Relaxed structures: In0.9375Ga0.0625As0.9375Sb0.0625/In0.8125Al0.1875As0.75Sb0.25 on InAs(001)

Each layer is strained to the substrate's lattice, and an alloy is one quasirandom cell.

A superlattice of the two layers (Al5As40GaIn42Sb8), relaxed in r2SCAN:
96
Lattice="8.6069 0 0 0 8.6069 0 0 0 36.7107" pbc="T T T"
In 0.004 4.3 0.689
In 0.002 0.004 0.815
In 4.298 4.209 0.817
In 4.302 0.08 0.911
As 2.121 4.287 2.282
As 6.484 4.287 2.273
As 2.139 0.012 2.384
As 6.467 0.012 2.38
In 2.169 6.416 3.843
In 6.437 6.416 3.838
In 2.156 2.187 3.864
In 6.45 2.188 3.86
As 8.605 2.159 5.333
As 8.605 6.445 5.331
As 4.304 2.254 5.414
As 4.304 6.346 5.413
In 8.606 0.011 6.819
Ga 4.303 4.3 6.843
In 8.606 4.291 6.834
In 4.303 8.603 6.842
As 2.135 0.016 8.343
As 6.47 0.016 8.342
As 2.238 4.281 8.252
As 6.367 4.281 8.252
In 2.082 6.425 9.78
In 6.523 6.425 9.778
In 2.163 2.176 9.863
In 6.441 2.175 9.862
As 4.303 2.163 11.402
As 8.605 2.178 11.386
Sb 4.303 6.444 11.41
As 8.605 6.422 11.384
In 8.604 -0.001 12.896
In 4.303 0.09 12.99
In 4.304 4.213 13.029
In 8.603 4.297 12.966
As 2.138 0.011 14.459
As 6.466 0.011 14.464
As 2.146 4.285 14.519
As 6.457 4.285 14.529
In 2.174 2.124 16.02
In 6.428 2.121 16.03
In 2.189 6.475 15.998
In 6.414 6.478 16.007
As 0.002 2.117 17.465
As 0.002 6.482 17.46
As 4.296 2.108 17.623
As 4.296 6.493 17.623
Al 4.3 4.3 18.857
In 8.605 4.291 18.903
In 0.014 0.007 19.009
Al 4.291 8.605 19.026
As 6.363 0.017 20.397
As 2.244 0.015 20.451
Sb 2.251 4.28 20.502
Sb 6.352 4.279 20.498
In 6.48 6.587 22.03
In 6.407 2.008 22.116
In 2.118 6.559 22.073
In 2.2 2.036 22.154
As 8.588 2.1 23.603
As 8.583 6.513 23.6
As 4.323 1.986 23.742
Sb 4.319 6.584 23.751
In 8.518 4.306 25.075
In 8.604 0.007 25.211
In 4.396 4.196 25.164
Al 4.309 0.094 25.304
As 2.249 0.027 26.659
As 6.361 0.024 26.661
Sb 2.14 4.298 26.75
As 6.469 4.294 26.751
In 6.396 6.502 28.228
In 2.205 2.034 28.34
In 6.412 2.119 28.252
In 2.22 6.591 28.312
As 8.588 2.076 29.706
As 8.59 6.542 29.698
As 4.331 2.108 29.923
As 4.33 6.515 29.92
In 0.005 4.301 31.071
Al 4.309 4.311 31.141
Al 4.325 0.008 31.338
In 8.579 0.017 31.316
As 2.237 0.027 32.713
Sb 2.216 4.291 32.727
Sb 6.4 4.29 32.731
As 6.363 0.027 32.762
In 6.516 6.548 34.335
In 2.091 6.562 34.315
In 2.178 2.057 34.4
In 6.43 2.07 34.42
As 0.006 2.102 35.916
As 0.006 6.507 35.917
As 4.298 2.107 35.969
Sb 4.298 6.487 35.971
